Relaxed point defects in MgTi2O5 (Cmcm)

Each is one defect in a periodic cell, named by the atoms that it adds and removes. Nearby atoms may have rearranged, and its site needn't be the most stable one. Unless it was free, the lattice is the bulk crystal's, which may come from another functional.

One Mg vacancy (Mg9O50Ti20, charge -1, atomic moments summing to 0.8 μB), loosely relaxed in r2SCAN:
79
Lattice="0 -9.7248 0 0 0 10.0149 -9.3214 -4.8624 0" pbc="T T T"
O -0.001 -6.595 0.546
O -5.584 -11.555 0.623
O -7.45 -6.676 0.621
O -3.733 -6.693 0.631
O -1.868 -1.815 0.623
Ti -7.475 -11.024 0.701
Ti -3.72 -11.031 0.666
Ti -5.594 -6.163 0.668
Ti -1.837 -6.16 0.688
Ti -9.317 -6.132 0.681
O -9.318 -14.139 1.108
O -7.464 -9.256 1.129
O -3.742 -9.278 1.135
O -5.58 -4.412 1.137
O -1.858 -4.395 1.129
O -7.375 -11.71 2.506
Mg -7.469 -7.815 2.504
Mg -3.751 -7.844 2.504
O -5.597 -6.985 2.504
O -1.942 -6.851 2.506
Mg -5.573 -2.975 2.505
Mg -1.85 -2.954 2.505
O -3.723 -2.125 2.506
O 0.001 -2.127 2.502
O -7.466 -9.255 3.88
O -3.742 -9.277 3.873
O -0.008 -9.275 3.901
O -5.58 -4.411 3.873
O -1.858 -4.394 3.882
Ti -7.474 -11.025 4.309
Ti -3.721 -11.03 4.344
Ti -5.595 -6.163 4.342
Ti -1.837 -6.16 4.323
Ti -9.318 -6.131 4.333
O -5.584 -11.553 4.388
O -7.451 -6.675 4.385
O -3.734 -6.693 4.377
O -1.867 -1.816 4.386
O -0.001 -6.594 4.468
O -7.458 -12.774 5.618
Ti -0.005 -8.457 5.628
O -5.586 -7.911 5.642
O -1.868 -7.911 5.617
O -3.734 -3.047 5.644
Ti -7.462 -8.441 5.683
Ti -3.726 -8.429 5.676
Ti -5.603 -3.562 5.676
Ti -1.867 -3.579 5.684
O -0.001 -3.079 5.66
O -3.721 -10.184 6.145
O -5.592 -5.32 6.141
O -7.419 -10.183 6.15
O -9.316 -5.337 6.154
O -1.906 -5.321 6.153
O -5.605 -12.477 7.512
Mg -7.482 -11.643 7.513
Mg -3.733 -11.637 7.513
O -7.448 -7.604 7.513
O -3.719 -7.616 7.511
O -0.002 -7.62 7.512
Mg -5.589 -6.773 7.511
Mg -1.844 -6.783 7.513
O -1.873 -2.742 7.513
Mg 0 -1.926 7.511
O -7.424 -10.183 8.876
O -3.723 -10.184 8.881
O -5.593 -5.321 8.881
O -1.905 -5.32 8.873
O -0.005 -0.475 8.863
Ti -7.462 -8.438 9.34
Ti -3.726 -8.427 9.347
Ti -5.606 -3.564 9.347
Ti -1.869 -3.576 9.34
O -7.458 -12.775 9.404
Ti -0.004 -8.463 9.392
O -5.586 -7.912 9.382
O -1.867 -7.912 9.407
O -0.001 -3.077 9.367
O -3.736 -3.049 9.38

One Ti vacancy (Mg10O50Ti19, charge -3, atomic moments summing to 0.8 μB), relaxed in r2SCAN:
79
Lattice="0 -9.7248 0 0 0 10.0149 -9.3214 -4.8624 0" pbc="T T T"
O -5.569 -11.54 0.623
O -7.458 -6.683 0.593
O -3.752 -6.678 0.625
O -1.863 -1.82 0.591
Ti -7.437 -11.047 0.688
Ti -3.706 -11.029 0.683
O 0.001 -6.667 0.67
Ti -9.319 -6.154 0.718
Ti -5.608 -6.165 0.683
Ti -1.877 -6.186 0.689
O -7.445 -9.286 1.137
O -3.769 -9.281 1.146
O -5.554 -4.417 1.147
O -1.877 -4.424 1.138
O 0 -9.296 1.218
O -0.001 -2.209 2.439
Mg -9.32 -12.618 2.518
O -7.409 -11.868 2.491
Mg -7.469 -7.846 2.518
Mg -3.767 -7.81 2.499
O -5.624 -6.99 2.472
O -1.909 -7.009 2.491
Mg -1.853 -2.986 2.518
Mg -5.554 -2.949 2.5
O -3.698 -2.126 2.472
O 0 -9.304 3.713
O -7.349 -9.275 3.898
O -3.743 -9.258 3.862
O -5.583 -4.397 3.863
O -1.98 -4.414 3.899
O -9.32 -11.312 4.159
O -5.535 -11.531 4.324
O -7.453 -6.695 4.336
O -3.784 -6.668 4.321
O -1.867 -1.834 4.336
Ti -7.485 -11.089 4.39
Ti -3.704 -11.004 4.373
Ti -1.832 -6.229 4.39
Ti -5.615 -6.142 4.372
Ti 0.001 -1.203 4.391
O -7.37 -12.649 5.603
Ti -7.451 -8.434 5.628
Ti -3.678 -8.377 5.639
O -1.954 -7.787 5.605
Ti -1.872 -3.573 5.627
Ti -5.647 -3.514 5.639
O -5.594 -7.872 5.675
O -0.001 -3.112 5.651
O -3.728 -3.009 5.676
O -3.68 -10.164 6.135
O -5.639 -5.302 6.134
O -0.003 -0.613 6.067
O -7.472 -10.163 6.16
O -1.839 -5.301 6.161
O -5.6 -12.457 7.549
Mg -7.512 -11.669 7.458
Mg -3.72 -11.63 7.502
O -7.46 -7.607 7.536
O -3.722 -7.594 7.549
Mg -5.601 -6.767 7.502
Mg -1.81 -6.807 7.459
O -1.862 -2.746 7.537
Mg -0.001 -1.911 7.558
O 0 -7.461 7.792
O -7.42 -10.213 8.881
O -3.722 -10.184 8.871
O -1.901 -5.352 8.881
O -5.599 -5.322 8.871
O 0 -0.461 8.902
Ti -7.459 -8.453 9.326
Ti -3.733 -8.43 9.333
Ti -0.004 -8.4 9.326
Ti -5.596 -3.567 9.333
Ti -1.87 -3.592 9.326
O -5.6 -7.922 9.394
O -3.723 -3.06 9.396
O -0.001 -3.1 9.389
O -7.424 -12.811 9.496
O -1.899 -7.949 9.495

One interstitial O atom (Mg10O51Ti20, charge -1, atomic moments summing to 0.9 μB), loosely relaxed in r2SCAN:
81
Lattice="0 -9.7248 0 0 0 10.0149 -9.3214 -4.8624 0" pbc="T T T"
O -5.577 -11.559 0.614
O -7.424 -6.733 0.606
O -3.725 -6.696 0.601
O 0 -6.644 0.608
Ti -1.864 -6.155 0.635
Ti -7.436 -11.046 0.654
Ti -3.684 -11.021 0.662
Ti -5.579 -6.171 0.658
O -1.833 -1.797 0.664
Ti -9.25 -6.085 0.879
O -7.383 -9.302 1.117
O -3.711 -9.268 1.121
O -0.363 -9.151 1.088
O -5.546 -4.416 1.121
O -1.946 -4.411 1.103
O -7.466 -11.872 2.495
Mg -7.409 -7.889 2.494
Mg -3.703 -7.824 2.494
Mg -0.044 -7.776 2.496
O -5.565 -6.992 2.495
O -1.883 -6.911 2.494
O -8.238 -5.345 2.493
Mg -5.595 -2.973 2.495
Mg -1.925 -3.022 2.493
O -0.042 -2.471 2.493
O -3.745 -2.121 2.494
O -7.382 -9.302 3.872
O -3.712 -9.268 3.868
O -0.369 -9.152 3.903
O -5.546 -4.416 3.869
O -1.946 -4.41 3.884
Ti -9.252 -6.085 4.109
Ti -7.437 -11.045 4.337
Ti -3.685 -11.021 4.328
Ti -5.58 -6.172 4.332
O -1.834 -1.797 4.324
O -5.578 -11.559 4.376
O -7.424 -6.732 4.381
O -3.725 -6.695 4.388
O -0.001 -6.645 4.38
Ti -1.865 -6.152 4.353
O -7.459 -12.8 5.596
O -9.305 -7.938 5.593
O -5.59 -7.916 5.637
O -3.711 -3.027 5.642
Ti -7.469 -8.44 5.666
Ti -3.731 -8.424 5.679
Ti -0.019 -8.446 5.672
O -1.886 -7.867 5.694
Ti -5.576 -3.565 5.663
Ti -1.825 -3.539 5.662
O -7.463 -10.204 6.135
O -3.715 -10.181 6.135
O -9.192 -5.338 6.051
O -5.585 -5.319 6.134
O -1.834 -5.288 6.148
O -9.318 -12.486 7.502
O -5.6 -12.474 7.502
Mg -7.463 -11.646 7.502
Mg -3.717 -11.633 7.502
O -7.459 -7.625 7.501
O -3.754 -7.593 7.502
Mg -5.607 -6.771 7.502
Mg -1.869 -6.754 7.501
Mg -9.283 -6.718 7.502
O -1.827 -2.701 7.5
O -7.461 -10.205 8.87
O -3.716 -10.181 8.868
O -5.585 -5.319 8.87
O -1.835 -5.289 8.854
O -9.195 -5.337 8.951
Ti -7.47 -8.442 9.338
Ti -3.732 -8.424 9.323
Ti -0.019 -8.445 9.33
O -1.886 -7.868 9.311
Ti -5.576 -3.565 9.342
Ti -1.826 -3.541 9.342
O -7.459 -12.799 9.409
O -9.305 -7.941 9.407
O -5.59 -7.916 9.367
O -3.711 -3.027 9.362

One interstitial Ti atom (Mg10O50Ti21, charge +4), loosely relaxed in r2SCAN:
81
Lattice="0 -9.7248 0 0 0 10.0149 -9.3214 -4.8624 0" pbc="T T T"
O -5.606 -11.612 0.62
O -0.006 -6.75 0.617
O -3.705 -6.648 0.586
Ti -5.525 -6.238 0.618
O -1.905 -1.785 0.587
Ti -0.083 -1.375 0.617
Ti -7.465 -11.075 0.653
Ti -3.755 -11.004 0.654
Ti -1.853 -6.143 0.655
O -7.466 -6.536 1.018
O -7.47 -9.311 1.077
O -3.766 -9.256 1.109
O -1.847 -4.394 1.107
O -8.943 -14.18 1.236
O -5.991 -4.454 1.234
Mg -5.546 -12.61 2.491
O -7.468 -11.89 2.494
Mg -7.476 -7.986 2.491
Mg -3.691 -7.838 2.492
Mg -0.068 -7.746 2.49
O -1.882 -6.955 2.493
O -5.492 -6.922 2.489
Ti -7.469 -5.071 2.498
Mg -1.922 -2.977 2.491
O -3.73 -2.095 2.492
O -0.116 -2.066 2.489
O -8.938 -14.182 3.732
O -5.995 -4.458 3.735
O -7.467 -9.311 3.908
O -3.769 -9.257 3.875
O -1.842 -4.394 3.875
O -7.466 -6.531 3.953
Ti -7.465 -11.078 4.327
Ti -3.755 -11.007 4.326
Ti -1.853 -6.144 4.329
O -5.605 -11.614 4.368
O -0.007 -6.755 4.37
O -3.707 -6.644 4.395
Ti -5.523 -6.235 4.365
O -1.902 -1.783 4.394
Ti -0.085 -1.371 4.365
O -9.269 -7.854 5.538
O -5.665 -7.857 5.532
O -1.877 -7.95 5.605
O -3.737 -3.09 5.599
O -7.466 -12.743 5.677
Ti -7.469 -8.531 5.718
Ti -3.738 -8.45 5.679
Ti -0.002 -8.386 5.697
Ti -1.879 -3.588 5.678
Ti -5.613 -3.53 5.693
O -3.788 -10.193 6.131
O -5.555 -5.303 6.069
O -1.826 -5.33 6.133
O -0.056 -0.438 6.067
O -7.47 -10.229 6.168
O -5.582 -12.518 7.498
Mg -7.463 -11.674 7.502
Mg -3.706 -11.637 7.499
O -0.028 -7.653 7.499
O -7.464 -7.626 7.499
O -3.788 -7.628 7.499
Mg -1.909 -6.775 7.5
Mg -9.319 -6.716 7.496
Mg -5.615 -6.714 7.496
O -1.828 -2.763 7.498
O -7.465 -10.224 8.836
O -3.788 -10.193 8.866
O -5.55 -5.306 8.924
O -1.826 -5.33 8.866
O -0.059 -0.442 8.923
O -7.466 -12.743 9.316
Ti -7.468 -8.522 9.286
Ti -3.736 -8.45 9.319
Ti 0 -8.398 9.317
Ti -1.881 -3.588 9.317
Ti -5.616 -3.539 9.319
O -1.873 -7.952 9.394
O -3.74 -3.089 9.397
O -9.273 -7.857 9.457
O -5.662 -7.859 9.465

One interstitial Ti atom (Mg10O50Ti21, charge +3, atomic moments summing to 0.9 μB), loosely relaxed in r2SCAN:
81
Lattice="0 -9.7248 0 0 0 10.0149 -9.3214 -4.8624 0" pbc="T T T"
O -5.598 -11.584 0.627
Ti -3.735 -10.999 0.639
O -3.713 -6.653 0.564
O -0.014 -6.721 0.628
Ti -1.872 -6.139 0.64
O -1.898 -1.789 0.565
Ti -7.465 -11.092 0.651
Ti -5.551 -6.222 0.667
Ti -0.056 -1.362 0.669
O -7.466 -6.468 1.039
O -7.464 -9.323 1.087
O -3.718 -9.255 1.102
O -1.899 -4.392 1.1
O -9.068 -14.151 1.221
O -5.869 -4.425 1.221
Mg -5.503 -12.586 2.491
O -7.467 -12.028 2.493
Mg -7.464 -7.949 2.49
Mg -3.673 -7.86 2.492
Mg -0.109 -7.724 2.492
O -5.467 -7.04 2.491
O -1.902 -6.933 2.493
Ti -7.467 -4.874 2.493
Mg -1.94 -2.998 2.491
O -0.144 -2.181 2.49
O -3.71 -2.072 2.49
O -9.064 -14.15 3.76
O -5.869 -4.425 3.761
O -7.466 -9.322 3.896
O -3.722 -9.256 3.882
O -7.466 -6.467 3.942
O -1.897 -4.393 3.882
Ti -7.465 -11.092 4.333
Ti -3.735 -11.001 4.343
Ti -5.551 -6.221 4.315
Ti -1.873 -6.139 4.344
Ti -0.057 -1.36 4.314
O -5.598 -11.584 4.357
O -3.713 -6.651 4.419
O -0.014 -6.722 4.359
O -1.898 -1.788 4.414
O -9.26 -7.87 5.53
O -5.675 -7.87 5.528
O -7.467 -12.761 5.648
O -1.877 -7.944 5.62
O -3.736 -3.083 5.62
Ti -7.469 -8.548 5.711
Ti -3.754 -8.432 5.677
Ti -0.012 -8.418 5.68
Ti -5.604 -3.556 5.678
Ti -1.863 -3.572 5.675
O -3.808 -10.181 6.138
O -5.588 -5.321 6.073
O -1.803 -5.318 6.141
O -0.024 -0.458 6.072
O -7.468 -10.254 6.16
O -5.595 -12.53 7.499
Mg -7.467 -11.707 7.5
Mg -3.721 -11.64 7.498
O -7.466 -7.658 7.498
O -0.017 -7.668 7.498
O -3.79 -7.612 7.499
Mg -1.891 -6.778 7.501
Mg -9.303 -6.723 7.497
Mg -5.63 -6.722 7.498
O -1.823 -2.749 7.498
O -7.47 -10.253 8.839
O -3.811 -10.182 8.857
O -5.586 -5.32 8.923
O -1.803 -5.318 8.859
O -0.023 -0.459 8.923
O -7.468 -12.762 9.35
Ti -7.469 -8.545 9.286
Ti -3.754 -8.434 9.321
Ti -0.013 -8.422 9.322
Ti -5.606 -3.556 9.321
Ti -1.863 -3.569 9.319
O -1.877 -7.944 9.377
O -3.737 -3.081 9.377
O -9.261 -7.872 9.466
O -5.673 -7.87 9.467

O in place of one Mg atom (Mg9O51Ti20, charge +2, atomic moments summing to 1.7 μB), loosely relaxed in r2SCAN:
80
Lattice="0 -9.7248 0 0 0 10.0149 -9.3214 -4.8624 0" pbc="T T T"
O -0.002 -6.663 0.538
O -5.594 -11.532 0.609
O -7.442 -6.676 0.649
O -3.718 -6.67 0.624
Ti -9.316 -6.4 0.633
O -1.875 -1.818 0.646
Ti -7.461 -11.011 0.692
Ti -3.742 -11.008 0.674
Ti -5.569 -6.14 0.675
Ti -1.846 -6.141 0.669
O -7.473 -9.251 1.111
O -3.731 -9.26 1.127
O -5.587 -4.394 1.13
O -1.848 -4.39 1.11
O -0.018 -9.273 1.358
O -9.318 -13.412 2.502
O -7.369 -11.715 2.502
Mg -7.4 -7.839 2.501
Mg -3.76 -7.846 2.501
O -9.32 -7.039 2.502
O -5.574 -6.964 2.502
O -1.946 -6.857 2.503
Mg -5.565 -2.97 2.502
Mg -1.918 -2.976 2.501
O -3.743 -2.104 2.502
O -0.014 -9.273 3.647
O -7.474 -9.251 3.892
O -3.733 -9.259 3.877
O -5.592 -4.393 3.874
O -1.848 -4.389 3.892
Ti -7.461 -11.01 4.313
Ti -3.743 -11.008 4.33
Ti -5.569 -6.141 4.328
Ti -1.845 -6.14 4.335
O -5.594 -11.532 4.395
O -7.441 -6.676 4.355
O -3.716 -6.669 4.378
Ti -9.316 -6.399 4.371
O -1.875 -1.818 4.356
O -0.001 -6.663 4.467
O -7.461 -12.76 5.629
O -9.32 -7.884 5.587
O -5.583 -7.907 5.643
O -1.859 -7.895 5.631
O -3.734 -3.045 5.649
Ti -7.409 -8.438 5.697
Ti -3.728 -8.437 5.681
Ti -0.001 -8.294 5.703
Ti -5.597 -3.571 5.68
Ti -1.914 -3.57 5.699
O -9.32 -5.249 5.955
O -7.423 -10.169 6.15
O -3.713 -10.183 6.136
O -5.587 -5.322 6.133
O -1.895 -5.304 6.156
O -5.593 -12.481 7.51
O -9.32 -12.441 7.509
Mg -7.399 -11.6 7.509
Mg -3.729 -11.619 7.509
O -7.496 -7.571 7.508
O -3.731 -7.618 7.509
Mg -5.591 -6.755 7.509
Mg -1.923 -6.74 7.51
Mg -9.318 -6.623 7.509
O -1.82 -2.704 7.508
O -7.424 -10.17 8.869
O -3.716 -10.184 8.882
O -5.595 -5.322 8.885
O -1.898 -5.304 8.864
O -9.32 -5.249 9.064
Ti -7.409 -8.438 9.32
Ti -3.729 -8.437 9.337
Ti -0.003 -8.294 9.316
Ti -5.6 -3.571 9.338
Ti -1.916 -3.568 9.318
O -7.462 -12.76 9.392
O -9.319 -7.884 9.43
O -5.583 -7.908 9.375
O -1.859 -7.896 9.387
O -3.735 -3.046 9.369

O in place of one Mg atom (Mg9O51Ti20, charge -2), loosely relaxed in r2SCAN:
80
Lattice="0 -9.7248 0 0 0 10.0149 -9.3214 -4.8624 0" pbc="T T T"
O -9.242 -11.481 0.347
O -5.557 -11.596 0.59
O -3.701 -6.782 0.555
O -1.864 -1.84 0.641
Ti -7.452 -11.05 0.706
Ti -3.734 -11.047 0.655
O -7.424 -6.643 0.69
Ti -5.551 -6.198 0.673
Ti -0.043 -1.327 0.657
Ti -1.754 -6.381 0.777
O -0.415 -9.172 1.024
O -7.468 -9.267 1.13
O -3.874 -9.316 1.112
O -1.726 -4.459 1.138
O -5.526 -4.438 1.139
O -1.287 -8.256 1.761
O -7.347 -11.723 2.484
Mg -3.664 -7.885 2.468
Mg -7.443 -7.798 2.499
O -5.521 -6.997 2.524
O -9.317 -6.949 2.478
Mg -5.553 -2.973 2.506
Mg -1.833 -2.995 2.505
O -3.7 -2.139 2.509
O -2.218 -6.498 2.62
O -9.219 -14.146 3.889
O -7.493 -9.261 3.86
O -3.739 -9.259 3.882
O -5.526 -4.414 3.875
O -1.756 -4.317 3.961
Ti -7.492 -11.04 4.263
O -5.568 -11.551 4.392
Ti -3.713 -11.019 4.354
O -7.439 -6.686 4.357
Ti -5.557 -6.173 4.355
Ti -9.295 -6.14 4.372
Ti -1.835 -6.103 4.372
O -1.849 -1.763 4.396
O -0.008 -6.592 4.489
O -3.751 -6.668 4.576
Ti -9.309 -13.289 5.546
O -7.436 -12.76 5.617
O -5.61 -7.926 5.644
O -3.713 -3.039 5.649
Ti -7.462 -8.451 5.671
Ti -3.732 -8.418 5.688
O -9.296 -7.891 5.666
O -1.851 -7.919 5.654
Ti -5.586 -3.556 5.665
Ti -1.846 -3.542 5.742
O -7.401 -10.18 6.131
O -3.721 -10.187 6.151
O -9.32 -5.301 6.166
O -5.659 -5.306 6.154
O -1.928 -5.277 6.213
O -5.559 -12.481 7.513
O -9.279 -12.428 7.489
Mg -7.405 -11.617 7.487
O -7.463 -7.614 7.523
O -3.766 -7.619 7.5
Mg -5.619 -6.775 7.503
Mg -1.869 -6.782 7.5
Mg -9.296 -6.746 7.541
O -1.818 -2.723 7.541
Mg -3.682 -1.93 7.518
O -7.34 -10.171 8.855
O -3.665 -10.215 8.877
O -1.895 -5.384 8.901
O -9.107 -5.307 8.931
O -5.564 -5.349 8.882
Ti -9.273 -13.224 9.228
O -1.867 -7.948 9.25
Ti -7.434 -8.455 9.35
Ti -3.717 -8.439 9.323
Ti -5.552 -3.598 9.342
O -7.402 -12.805 9.382
O -9.303 -7.875 9.443
O -5.599 -7.917 9.379
Ti -1.845 -3.694 9.428
O -3.694 -3.104 9.384

O in place of one Mg atom (Mg9O51Ti20, charge -4), loosely relaxed in r2SCAN:
80
Lattice="0 -9.7248 0 0 0 10.0149 -9.3214 -4.8624 0" pbc="T T T"
O -9.297 -11.479 0.504
O -7.484 -6.653 0.548
O -5.611 -11.65 0.608
O -3.767 -6.753 0.616
O -1.899 -1.841 0.642
Ti -3.756 -11.081 0.666
Ti -5.614 -6.228 0.653
Ti -1.768 -6.226 0.718
Ti -0.015 -1.278 0.657
Ti -7.397 -10.923 1.031
O -8.019 -9.133 1.004
O -3.731 -9.32 1.14
O -0.027 -9.294 1.106
O -5.573 -4.475 1.131
O -1.833 -4.428 1.12
O -7.584 -12.165 2.506
O -6.475 -10.079 2.507
Mg -7.502 -7.982 2.517
Mg -3.769 -7.85 2.5
O -5.66 -7.049 2.497
O -1.977 -6.878 2.501
Mg -5.62 -3.031 2.499
Mg -1.833 -2.988 2.5
O -3.747 -2.191 2.502
O -0.006 -2.098 2.502
O -3.733 -9.319 3.862
O -0.047 -9.295 3.899
O -5.569 -4.473 3.867
O -1.834 -4.427 3.881
Ti -7.406 -10.941 3.989
O -8.027 -9.151 4.013
Ti -3.755 -11.082 4.333
Ti -1.772 -6.224 4.285
Ti -0.017 -1.274 4.347
O -5.606 -11.648 4.398
O -3.772 -6.751 4.384
O -7.482 -6.667 4.432
Ti -5.616 -6.221 4.352
O -1.897 -1.839 4.363
O -9.305 -11.477 4.501
Ti -9.313 -13.284 5.612
Ti -3.756 -8.445 5.645
O -5.635 -7.98 5.608
O -1.898 -7.925 5.62
O -3.757 -3.07 5.609
O -7.456 -12.908 5.678
Ti -7.544 -8.512 5.705
Ti -5.636 -3.604 5.668
Ti -1.898 -3.616 5.682
O -0.089 -3.043 5.778
O -7.303 -10.237 6.096
O -3.759 -10.209 6.131
O -5.583 -5.378 6.144
O -1.959 -5.348 6.153
O -0.057 -0.453 6.16
O -5.588 -12.515 7.504
Mg -7.463 -11.649 7.515
Mg -3.776 -11.646 7.509
O -3.766 -7.655 7.51
O -7.495 -7.605 7.512
O -0.023 -7.577 7.502
Mg -5.636 -6.827 7.507
Mg -1.881 -6.806 7.509
O -1.975 -2.751 7.507
Mg -0.075 -1.905 7.511
O -7.3 -10.24 8.946
O -3.761 -10.207 8.886
O -5.564 -5.38 8.869
O -1.961 -5.349 8.864
O -0.087 -0.455 8.866
O -0.091 -3.052 9.238
O -7.457 -12.933 9.307
Ti -7.546 -8.509 9.32
Ti -5.635 -3.614 9.347
Ti -1.9 -3.618 9.334
Ti -9.312 -13.286 9.418
Ti -3.756 -8.442 9.369
O -5.635 -7.98 9.411
O -1.895 -7.922 9.398
O -3.76 -3.068 9.404

O in place of one Mg atom (Mg9O51Ti20, charge +3, atomic moments summing to 0.8 μB), relaxed in r2SCAN:
80
Lattice="0 -9.7248 0 0 0 10.0149 -9.3214 -4.8624 0" pbc="T T T"
O -9.32 -11.542 0.555
Ti -7.471 -10.982 0.603
O -7.44 -6.677 0.643
Ti -9.316 -6.405 0.631
Ti -1.84 -6.119 0.6
O -1.878 -1.817 0.64
O -5.624 -11.525 0.678
Ti -3.745 -11.014 0.685
O -3.693 -6.666 0.674
Ti -5.563 -6.154 0.686
O -3.716 -9.267 1.126
O -7.481 -9.25 1.1
O -5.598 -4.406 1.125
O -1.842 -4.388 1.099
O -0.02 -9.271 1.363
O -9.318 -13.417 2.502
O -7.394 -11.759 2.502
Mg -3.773 -7.874 2.501
Mg -7.412 -7.848 2.501
O -9.32 -7.034 2.502
O -5.583 -6.983 2.502
O -1.92 -6.893 2.504
Mg -5.539 -3.012 2.501
Mg -1.905 -2.986 2.501
O -3.731 -2.12 2.502
O -0.015 -9.271 3.641
O -3.717 -9.267 3.879
O -7.48 -9.25 3.902
O -5.605 -4.405 3.877
O -1.84 -4.386 3.903
O -5.623 -11.526 4.328
Ti -3.746 -11.015 4.318
O -3.691 -6.663 4.326
Ti -5.563 -6.152 4.317
Ti -7.47 -10.982 4.401
O -7.439 -6.676 4.361
Ti -9.315 -6.404 4.373
Ti -1.838 -6.117 4.404
O -1.877 -1.817 4.363
O -9.318 -11.542 4.45
O -7.457 -12.754 5.641
O -5.574 -7.896 5.631
O -1.86 -7.89 5.646
O -3.745 -3.034 5.631
O 0.001 -3.013 5.596
Ti -7.404 -8.408 5.698
Ti -3.723 -8.448 5.682
Ti 0 -8.29 5.709
Ti -5.6 -3.589 5.682
Ti -1.92 -3.546 5.7
O -9.319 -5.244 5.946
O -3.742 -10.189 6.13
O -5.57 -5.329 6.131
O -7.411 -10.155 6.169
O -1.9 -5.293 6.171
O -5.591 -12.497 7.509
O -9.317 -12.436 7.51
Mg -7.392 -11.608 7.509
Mg -3.751 -11.613 7.509
O -7.486 -7.555 7.508
O -3.731 -7.631 7.51
Mg -5.572 -6.752 7.509
Mg -1.927 -6.747 7.51
O -1.835 -2.691 7.508
Mg 0.001 -1.745 7.509
O -7.414 -10.156 8.849
O -3.746 -10.19 8.888
O -5.58 -5.328 8.888
O -1.903 -5.292 8.85
O -9.319 -5.244 9.073
Ti -7.405 -8.409 9.319
Ti -3.725 -8.448 9.336
Ti -0.003 -8.291 9.31
Ti -5.603 -3.588 9.335
Ti -1.922 -3.543 9.318
O -7.459 -12.754 9.38
O -9.32 -7.876 9.421
O -5.576 -7.898 9.387
O -1.861 -7.893 9.373
O -3.747 -3.034 9.386

O in place of one Mg atom (Mg9O51Ti20, charge +1, atomic moments summing to 0.9 μB), loosely relaxed in r2SCAN:
80
Lattice="0 -9.7248 0 0 0 10.0149 -9.3214 -4.8624 0" pbc="T T T"
O -9.319 -11.527 0.494
O -5.581 -11.539 0.575
O -3.735 -6.676 0.577
Ti -9.317 -6.402 0.626
Ti -7.462 -11.027 0.725
Ti -3.746 -11.003 0.664
O -7.444 -6.674 0.655
Ti -1.847 -6.163 0.726
Ti -5.564 -6.142 0.664
O -1.876 -1.813 0.652
O -7.478 -9.254 1.116
O -3.747 -9.253 1.129
O -5.574 -4.391 1.13
O -1.842 -4.391 1.117
O -0.008 -9.268 1.362
O -9.311 -13.413 2.502
O -7.34 -11.7 2.501
Mg -7.398 -7.834 2.502
Mg -3.751 -7.814 2.502
O -9.32 -7.037 2.502
O -5.571 -6.957 2.502
O -1.974 -6.841 2.502
Mg -5.564 -2.951 2.501
Mg -1.919 -2.971 2.502
O -3.745 -2.095 2.501
O -0.004 -9.268 3.643
O -7.479 -9.254 3.888
O -3.748 -9.253 3.874
O -5.575 -4.391 3.873
O -1.843 -4.391 3.887
Ti -7.463 -11.027 4.279
Ti -3.746 -11.003 4.339
O -7.443 -6.674 4.349
Ti -1.848 -6.164 4.277
Ti -5.564 -6.141 4.34
O -5.581 -11.539 4.427
O -3.735 -6.676 4.427
Ti -9.317 -6.401 4.377
O -1.875 -1.813 4.351
O -9.319 -11.527 4.51
O -7.454 -12.768 5.629
O -9.32 -7.889 5.586
O -1.865 -7.905 5.628
Ti -7.415 -8.458 5.698
Ti -3.736 -8.425 5.679
Ti -0.001 -8.272 5.703
O -5.597 -7.912 5.653
Ti -5.589 -3.563 5.678
Ti -1.91 -3.595 5.697
O -3.724 -3.051 5.657
O -9.32 -5.246 5.948
O -3.701 -10.179 6.138
O -5.615 -5.317 6.139
O -7.412 -10.174 6.153
O -1.904 -5.312 6.152
O -5.582 -12.472 7.509
Mg -7.393 -11.601 7.509
Mg -3.71 -11.619 7.509
O -7.51 -7.571 7.509
O -3.74 -7.61 7.509
O 0 -7.567 7.509
Mg -5.61 -6.755 7.51
Mg -1.929 -6.737 7.509
O -1.809 -2.708 7.509
Mg 0 -1.753 7.509
O -7.412 -10.175 8.864
O -3.701 -10.179 8.879
O -5.616 -5.317 8.881
O -1.905 -5.312 8.866
O 0.001 -0.384 9.071
Ti -7.415 -8.459 9.32
Ti -3.738 -8.425 9.339
Ti -0.002 -8.272 9.315
Ti -5.59 -3.562 9.339
Ti -1.91 -3.595 9.321
O -7.454 -12.768 9.39
O -9.32 -7.889 9.432
O -5.597 -7.912 9.365
O -1.866 -7.904 9.391
O -3.724 -3.051 9.362
